Relaxed structures: Im-3m Ta(110) on P-62m TaN(11-20)

10 cells of Ta(110) on 3 of TaN(11-20), with [1-1-5] along [0001]; the film is strained by +3.0% and −0.9% in the plane and −1.1% along its normal. The learned potential PET-MAD placed the film on the substrate, for up to three pairs of terminations. DFT then relaxed up to 6 Å on each side of the interface, with the rest of the substrate held and the rest of the film rigid, and the same atoms of each slab alone.

The strained slab of Im-3m Ta(110) alone (Ta50), relaxed in r2SCAN+rVV10:
50
Lattice="-8.7149 0 0 -2.905 -8.9941 0 0 0 22.4" pbc="T T F"
Ta -4.509 -8.549 6.706
Ta -7.704 -7.651 6.707
Ta -2.185 -6.751 6.707
Ta -5.38 -5.851 6.707
Ta -8.575 -4.952 6.707
Ta -3.056 -4.053 6.707
Ta -6.252 -3.154 6.707
Ta -0.733 -2.254 6.706
Ta -3.928 -1.355 6.706
Ta -7.123 -0.455 6.707
Ta -6.107 -8.101 8.907
Ta -9.302 -7.201 8.907
Ta -3.783 -6.302 8.907
Ta -6.978 -5.402 8.908
Ta -1.459 -4.503 8.907
Ta -4.655 -3.604 8.907
Ta -7.85 -2.704 8.908
Ta -2.33 -1.805 8.907
Ta -5.526 -0.905 8.908
Ta -0.007 -0.006 8.907
Ta -4.509 -8.551 11.201
Ta -7.705 -7.652 11.201
Ta -2.185 -6.752 11.201
Ta -5.381 -5.853 11.201
Ta -8.576 -4.954 11.201
Ta -3.057 -4.054 11.201
Ta -6.252 -3.155 11.201
Ta -0.733 -2.255 11.201
Ta -3.928 -1.356 11.201
Ta -7.124 -0.457 11.201
Ta -6.106 -8.097 13.543
Ta -9.302 -7.198 13.543
Ta -3.783 -6.298 13.543
Ta -6.978 -5.399 13.543
Ta -1.459 -4.5 13.543
Ta -4.654 -3.6 13.543
Ta -7.849 -2.701 13.543
Ta -2.33 -1.801 13.543
Ta -5.525 -0.902 13.543
Ta -0.006 -0.003 13.543
Ta -4.51 -8.545 15.721
Ta -7.705 -7.646 15.721
Ta -2.186 -6.746 15.721
Ta -5.381 -5.847 15.721
Ta -8.577 -4.947 15.721
Ta -3.057 -4.048 15.721
Ta -6.253 -3.148 15.721
Ta -0.733 -2.249 15.721
Ta -3.929 -1.35 15.721
Ta -7.124 -0.45 15.721
